Relaxed point defects in Cd2OTe (I-42d)

Each is one defect in a periodic cell, named by the atoms that it adds and removes. Nearby atoms may have rearranged, and its site needn't be the most stable one. Unless it was free, the lattice is the bulk crystal's, which may come from another functional.

One interstitial F atom (Cd24FO12Te12, charge +1), loosely relaxed in HSE06:
49
Lattice="2.8981 -8.6944 -5.6637 2.8981 8.6944 -5.6637 8.6944 -2.8981 5.6637" pbc="T T T"
Cd 5.086 -1.304 -9.825
Te 8.706 -0.078 -8.503
O 5.801 2.799 -8.518
O 5.852 -2.837 -8.358
Cd 4.34 -3.793 -7.059
Cd 4.362 1.877 -7.092
Cd 10.246 -3.087 -7.004
Cd 7.175 -1.871 -6.915
Te 5.866 -5.785 -5.746
Te 11.598 -0.13 -5.709
O 8.725 2.831 -5.651
O 8.682 -2.783 -5.561
O 2.945 2.789 -5.618
Te 5.764 5.571 -5.592
Te 5.771 0.057 -5.475
Cd 3.935 -7.226 -4.31
Cd 7.822 -4.378 -4.261
Cd 3.546 4.437 -4.266
Cd 3.825 -1.576 -4.2
Cd 7.889 1.4 -4.195
Cd 9.698 -1.456 -4.077
Te 11.56 2.821 -2.852
O 8.668 -5.859 -2.827
Te 11.633 -3.071 -2.821
Te 5.805 -3.008 -2.804
O 2.895 -0.091 -2.822
O 8.745 -0.021 -2.726
Te 6.075 2.987 -2.666
Cd 4.356 0.93 -1.534
Cd 7.246 -6.795 -1.409
Cd 4.355 -5.009 -1.421
Cd 10.109 -4.992 -1.378
Cd 1.507 -1.1 -1.398
Cd 7.232 -0.987 -1.428
Cd 10.191 0.924 -1.295
Te 7.971 2.864 -0.61
O 5.725 -0.06 -0.094
O 0.104 0.012 -0.073
O 11.565 -5.876 0.043
Te 8.68 -2.962 -0.025
F 10.353 2.564 0.511
Cd 4.821 -1.502 1.286
Cd 10.636 -7.344 1.433
Cd 6.701 -4.371 1.421
Cd 10.67 -1.593 1.387
Cd 6.573 1.387 1.372
Te 8.769 0.138 2.646
O 5.904 -2.782 2.771
Cd 7.484 -1.876 4.111

One interstitial F atom (Cd24FO12Te12, atomic moments summing to 0.6 μB), loosely relaxed in HSE06:
49
Lattice="2.8981 -8.6944 -5.6637 2.8981 8.6944 -5.6637 8.6944 -2.8981 5.6637" pbc="T T T"
O 5.815 -2.872 -8.468
O 5.769 2.925 -8.482
Te 8.649 0.025 -8.429
Cd 4.329 2.007 -7.061
Cd 4.496 -3.843 -6.97
Cd 7.226 -1.957 -7.014
Te 5.714 -0.004 -5.651
O 2.92 2.974 -5.684
Te 5.885 -5.807 -5.56
O 3.008 -2.971 -5.57
O 8.69 -2.889 -5.648
O 14.463 -2.845 -5.623
Te 11.546 0.039 -5.633
Cd 7.746 1.404 -4.339
Cd 3.827 4.406 -4.263
Cd 3.817 -7.204 -4.23
Cd 7.97 -4.44 -4.239
Cd 9.611 -1.451 -4.23
Cd 3.803 -1.448 -4.16
Cd 13.572 -4.263 -4.144
O 8.824 -5.933 -2.884
Te 5.935 -2.948 -2.853
O 8.671 0.031 -2.92
Te 5.839 2.937 -2.894
O 2.892 0.072 -2.85
Te 11.5 -2.893 -2.721
Cd 7.283 -6.67 -1.467
Cd 7.186 -0.93 -1.492
Cd 10.263 -5.129 -1.43
Cd 4.326 -4.823 -1.447
Cd 1.42 -0.768 -1.428
Cd 10.062 0.943 -1.418
Cd 4.353 0.987 -1.449
Cd 7.194 4.934 -1.444
O 5.756 -5.802 -0.058
Te 2.852 -2.829 -0.074
F 8.693 -0.273 -0.072
O 5.759 0.019 -0.037
Te 8.761 3.082 -0.024
Te 8.81 -3.382 0.226
Cd 10.575 -1.364 1.332
Cd 6.988 1.291 1.304
Cd 6.414 -4.333 1.418
Cd 4.779 -1.333 1.391
Cd 10.616 -7.23 1.457
Te 8.63 -5.634 2.781
O 5.728 -2.803 2.801
Te 8.767 -0.026 3.043
Cd 7.162 -1.98 4.302

One interstitial F atom (Cd24FO12Te12, charge -1), relaxed in HSE06:
49
Lattice="2.8981 -8.6944 -5.6637 2.8981 8.6944 -5.6637 8.6944 -2.8981 5.6637" pbc="T T T"
O 5.81 0.014 -11.287
O 5.81 -2.88 -8.455
Te 8.703 -0.01 -8.457
Cd 4.446 -3.838 -6.994
Cd 7.207 -1.92 -7.011
Cd 4.322 2.064 -7.043
Te 5.852 -5.82 -5.602
O 2.951 -2.936 -5.631
O 8.668 -2.864 -5.643
Te 5.733 0.043 -5.639
Te 11.564 0.008 -5.629
O 2.899 2.937 -5.618
Cd 7.898 -4.41 -4.252
Cd 7.779 1.448 -4.288
Cd 3.836 -7.241 -4.21
Cd 13.572 -4.303 -4.172
Cd 9.62 -1.462 -4.202
Cd 3.76 -1.415 -4.226
Cd 3.822 4.349 -4.21
O 8.78 -5.894 -2.894
Te 5.818 -2.925 -2.919
O 2.839 0.04 -2.854
O 8.674 0.017 -2.906
O 2.907 -5.783 -2.811
Te 11.595 -2.863 -2.751
Te 5.827 2.915 -2.826
Te 11.6 2.867 -2.79
Cd 10.215 -5.013 -1.457
Cd 7.241 -0.985 -1.463
Cd 4.324 0.923 -1.455
Cd 7.192 4.984 -1.458
Cd 7.298 -6.689 -1.446
Cd 4.372 -4.836 -1.417
Cd 1.427 -0.886 -1.423
Cd 10.071 0.97 -1.389
Te 8.693 -3.115 -0.073
O 5.809 -5.803 -0.03
Te 2.877 -2.883 -0.007
O 5.74 -0.019 -0.049
F 8.619 -0.001 -0.019
Te 8.688 3.14 -0.011
Cd 10.476 -1.4 1.334
Cd 6.917 1.328 1.294
Cd 10.667 -7.254 1.426
Cd 6.72 -4.377 1.446
Cd 4.866 -1.426 1.382
O 5.797 -2.863 2.8
Te 8.712 -0.018 3.044
Cd 7.183 -2.023 4.329
